Relaxed point defects in Zn4Ga6SO12 (I-43m)

Each is one defect in a periodic cell, named by the atoms that it adds and removes. Nearby atoms may have rearranged, and its site needn't be the most stable one. Unless it was free, the lattice is the bulk crystal's, which may come from another functional.

Al in place of one Zn atom (AlGa24O48S4Zn15, charge +1), loosely relaxed in r2SCAN:
92
Lattice="-8.6489 -8.6489 0 -8.6489 0 -8.6489 0 -8.6489 -8.6489" pbc="T T T"
S -17.177 -17.181 -17.179
Zn -10.001 -10.002 -15.929
Al -15.809 -15.812 -15.817
Zn -11.612 -14.328 -14.329
Zn -14.325 -11.614 -14.327
O -7.458 -7.462 -14.082
O -9.753 -9.755 -13.999
S -12.97 -12.973 -12.975
Ga -8.65 -10.816 -12.977
Ga -10.814 -8.652 -12.977
Ga -6.478 -8.659 -12.977
Ga -8.655 -6.481 -12.977
O -7.522 -9.765 -11.964
O -9.762 -7.524 -11.963
O -5.464 -7.626 -11.857
O -7.625 -5.465 -11.857
O -9.667 -11.831 -11.832
O -11.829 -9.669 -11.832
Zn -14.322 -14.324 -11.617
Zn -11.613 -11.615 -11.616
Ga -8.65 -12.976 -10.818
Ga -12.975 -8.652 -10.818
Ga -4.326 -8.649 -10.815
Ga -8.648 -4.328 -10.816
Zn -10.003 -15.927 -10.006
Zn -15.925 -10.006 -10.006
Zn -7.293 -10.007 -10.009
Zn -10.005 -7.295 -10.008
O -9.754 -13.997 -9.757
O -7.523 -11.962 -9.767
O -13.995 -9.758 -9.759
O -5.347 -9.792 -9.794
O -11.96 -7.525 -9.767
O -3.297 -7.518 -9.79
O -9.791 -5.348 -9.794
O -7.518 -3.299 -9.79
O -11.831 -11.833 -9.671
O -5.463 -5.465 -9.678
Ga -10.815 -12.977 -8.653
Ga -6.476 -12.973 -8.663
Ga -12.975 -10.819 -8.654
Ga -4.325 -10.811 -8.651
S -8.649 -8.652 -8.65
Ga -12.972 -6.478 -8.663
Ga -4.328 -6.492 -8.654
Ga -10.811 -4.326 -8.652
Ga -6.491 -4.329 -8.655
O -5.464 -11.852 -7.629
O -11.852 -5.465 -7.63
O -3.19 -5.464 -7.636
O -5.462 -3.193 -7.636
O -7.457 -14.077 -7.465
O -9.764 -11.962 -7.527
O -11.96 -9.767 -7.528
O -3.296 -9.787 -7.519
O -14.075 -7.461 -7.466
O -5.345 -7.517 -7.517
O -7.517 -5.346 -7.518
O -9.787 -3.297 -7.52
Zn -10.004 -10.006 -7.299
Zn -7.29 -7.291 -7.292
Ga -8.656 -12.975 -6.485
Ga -12.972 -8.66 -6.485
Ga -4.327 -8.652 -6.491
Ga -8.652 -4.328 -6.492
Zn -2.982 -5.693 -5.694
Zn -5.691 -2.987 -5.694
O -7.626 -11.855 -5.468
O -5.462 -9.676 -5.464
O -11.853 -7.629 -5.469
O -3.191 -7.634 -5.462
O -9.674 -5.465 -5.466
O -1.01 -5.52 -5.522
O -7.633 -3.193 -5.463
O -5.517 -1.015 -5.522
O -9.791 -9.793 -5.352
O -7.517 -7.519 -5.348
Ga -8.649 -10.814 -4.331
Ga -10.812 -8.65 -4.331
Ga -6.491 -8.654 -4.329
Ga -8.652 -6.492 -4.33
S -4.323 -4.327 -4.327
O -7.518 -9.79 -3.3
O -9.789 -7.519 -3.3
O -5.462 -7.634 -3.193
O -7.633 -5.463 -3.194
O -1.022 -3.207 -3.209
O -3.205 -1.022 -3.208
Zn -5.691 -5.692 -2.992
Zn -2.964 -2.965 -2.967
O -5.516 -5.517 -1.02
O -3.204 -3.204 -1.024

Al in place of one Zn atom (AlGa24O48S4Zn15, charge +1), loosely relaxed in HSE06:
92
Lattice="-8.6489 -8.6489 0 -8.6489 0 -8.6489 0 -8.6489 -8.6489" pbc="T T T"
S -17.191 -17.192 -17.204
Zn -10.006 -10.008 -15.913
Al -15.816 -15.818 -15.819
Zn -11.602 -14.333 -14.335
Zn -14.331 -11.603 -14.334
O -7.456 -7.458 -14.081
O -9.759 -9.76 -13.979
S -12.972 -12.974 -12.98
Ga -8.648 -10.816 -12.976
Ga -6.478 -8.656 -12.979
Ga -10.814 -8.65 -12.975
Ga -8.653 -6.481 -12.978
O -7.52 -9.763 -11.978
O -9.76 -7.522 -11.978
O -5.465 -7.64 -11.856
O -7.638 -5.467 -11.855
O -9.653 -11.83 -11.83
O -11.828 -9.656 -11.83
Zn -14.329 -14.331 -11.606
Zn -11.606 -11.608 -11.61
Ga -8.647 -12.975 -10.818
Ga -12.973 -8.65 -10.818
Ga -4.325 -8.649 -10.816
Ga -8.648 -4.328 -10.816
Zn -10.011 -15.91 -10.014
Zn -15.908 -10.013 -10.014
Zn -7.284 -10.014 -10.016
Zn -10.012 -7.286 -10.016
O -9.759 -13.977 -9.762
O -7.521 -11.976 -9.764
O -13.975 -9.763 -9.764
O -5.332 -9.794 -9.795
O -11.974 -7.523 -9.764
O -3.309 -7.518 -9.79
O -9.793 -5.334 -9.795
O -7.517 -3.311 -9.791
O -11.829 -11.832 -9.658
O -5.466 -5.467 -9.661
Ga -10.815 -12.975 -8.651
Ga -6.478 -12.976 -8.658
Ga -12.972 -10.818 -8.652
Ga -4.324 -10.812 -8.65
S -8.653 -8.655 -8.664
Ga -12.974 -6.481 -8.658
Ga -4.326 -6.492 -8.653
Ga -10.811 -4.325 -8.651
Ga -6.491 -4.328 -8.653
O -5.466 -11.852 -7.643
O -11.851 -5.468 -7.643
O -3.188 -5.464 -7.649
O -5.462 -3.191 -7.649
O -7.455 -14.08 -7.46
O -9.761 -11.976 -7.524
O -11.973 -9.764 -7.525
O -3.306 -9.787 -7.518
O -14.078 -7.458 -7.461
O -5.333 -7.517 -7.517
O -7.517 -5.335 -7.518
O -9.787 -3.307 -7.519
Zn -10.01 -10.012 -7.291
Zn -7.285 -7.287 -7.287
Ga -8.654 -12.977 -6.484
Ga -12.975 -8.656 -6.485
Ga -4.325 -8.652 -6.492
Ga -8.651 -4.327 -6.493
Zn -2.975 -5.7 -5.701
Zn -5.698 -2.978 -5.702
O -7.639 -11.854 -5.47
O -5.465 -9.659 -5.467
O -11.852 -7.641 -5.471
O -3.189 -7.647 -5.462
O -9.658 -5.467 -5.468
O -0.996 -5.518 -5.52
O -7.645 -3.191 -5.463
O -5.515 -0.998 -5.52
O -9.793 -9.794 -5.337
O -7.517 -7.518 -5.335
Ga -8.649 -10.814 -4.33
Ga -10.813 -8.65 -4.33
Ga -6.49 -8.652 -4.328
Ga -8.65 -6.491 -4.328
S -4.328 -4.33 -4.337
O -7.517 -9.79 -3.312
O -9.789 -7.518 -3.312
O -5.462 -7.647 -3.191
O -7.644 -5.463 -3.192
O -1.01 -3.205 -3.206
O -3.203 -1.012 -3.206
Zn -5.696 -5.698 -2.981
Zn -2.961 -2.963 -2.963
O -5.514 -5.516 -1.001
O -3.202 -3.203 -1.012

Al in place of one Zn atom (AlGa24O48S4Zn15, atomic moments summing to 0.5 μB), relaxed in HSE06:
92
Lattice="-8.6489 -8.6489 0 -8.6489 0 -8.6489 0 -8.6489 -8.6489" pbc="T T T"
S -17.188 -17.192 -17.194
Zn -10.008 -10.01 -15.911
Al -15.809 -15.811 -15.81
Zn -11.604 -14.333 -14.332
Zn -14.331 -11.606 -14.332
O -7.457 -7.46 -14.08
O -9.759 -9.762 -13.977
S -12.969 -12.973 -12.975
Ga -8.648 -10.818 -12.973
Ga -10.815 -8.651 -12.973
Ga -6.478 -8.657 -12.977
Ga -8.654 -6.481 -12.976
O -7.52 -9.764 -11.974
O -9.76 -7.523 -11.974
O -5.463 -7.639 -11.855
O -7.636 -5.466 -11.854
O -9.656 -11.834 -11.83
O -11.831 -9.658 -11.83
Zn -14.329 -14.332 -11.606
Zn -11.606 -11.608 -11.606
Ga -8.648 -12.976 -10.815
Ga -12.973 -8.65 -10.815
Ga -4.326 -8.651 -10.813
Ga -8.648 -4.328 -10.814
Zn -10.01 -15.913 -10.011
Zn -15.911 -10.013 -10.011
Zn -7.285 -10.015 -10.013
Zn -10.012 -7.287 -10.013
O -9.76 -13.98 -9.759
O -7.522 -11.976 -9.76
O -13.977 -9.763 -9.76
O -5.334 -9.793 -9.791
O -11.974 -7.524 -9.761
O -3.308 -7.519 -9.787
O -9.791 -5.336 -9.792
O -7.516 -3.311 -9.788
O -11.83 -11.833 -9.655
O -5.466 -5.469 -9.661
Ga -6.477 -12.977 -8.655
S -8.651 -8.654 -8.656
Ga -12.976 -6.479 -8.655
Ga -4.327 -6.493 -8.651
Ga -6.49 -4.33 -8.652
Ga -10.815 -12.976 -8.648
Ga -12.973 -10.818 -8.648
Ga -4.325 -10.813 -8.648
Ga -10.811 -4.327 -8.649
O -5.464 -11.854 -7.638
O -11.851 -5.467 -7.639
O -3.191 -5.464 -7.645
O -5.461 -3.194 -7.645
O -7.457 -14.081 -7.457
O -9.761 -11.975 -7.521
O -11.973 -9.763 -7.522
O -3.306 -9.787 -7.517
O -14.079 -7.459 -7.457
O -5.334 -7.52 -7.516
O -7.518 -5.337 -7.517
O -9.784 -3.308 -7.518
Zn -10.011 -10.013 -7.287
Zn -7.284 -7.287 -7.284
Ga -8.655 -12.978 -6.478
Ga -12.976 -8.657 -6.479
Ga -4.326 -8.654 -6.489
Ga -8.651 -4.329 -6.49
Zn -2.977 -5.7 -5.699
Zn -5.697 -2.98 -5.699
O -7.638 -11.854 -5.466
O -5.465 -9.662 -5.464
O -11.851 -7.64 -5.466
O -3.191 -7.647 -5.459
O -9.66 -5.468 -5.465
O -1.002 -5.516 -5.514
O -7.644 -3.194 -5.46
O -5.513 -1.004 -5.514
O -9.791 -9.793 -5.336
O -7.517 -7.519 -5.333
Ga -8.649 -10.814 -4.326
Ga -10.813 -8.651 -4.327
Ga -6.49 -8.653 -4.326
Ga -8.651 -6.492 -4.326
S -4.325 -4.327 -4.33
O -7.518 -9.789 -3.308
O -9.787 -7.519 -3.308
O -5.46 -7.646 -3.191
O -7.643 -5.462 -3.191
O -1.012 -3.207 -3.206
O -3.205 -1.014 -3.206
Zn -5.696 -5.698 -2.979
Zn -2.96 -2.962 -2.96
O -5.512 -5.514 -1.003
O -3.203 -3.205 -1.012
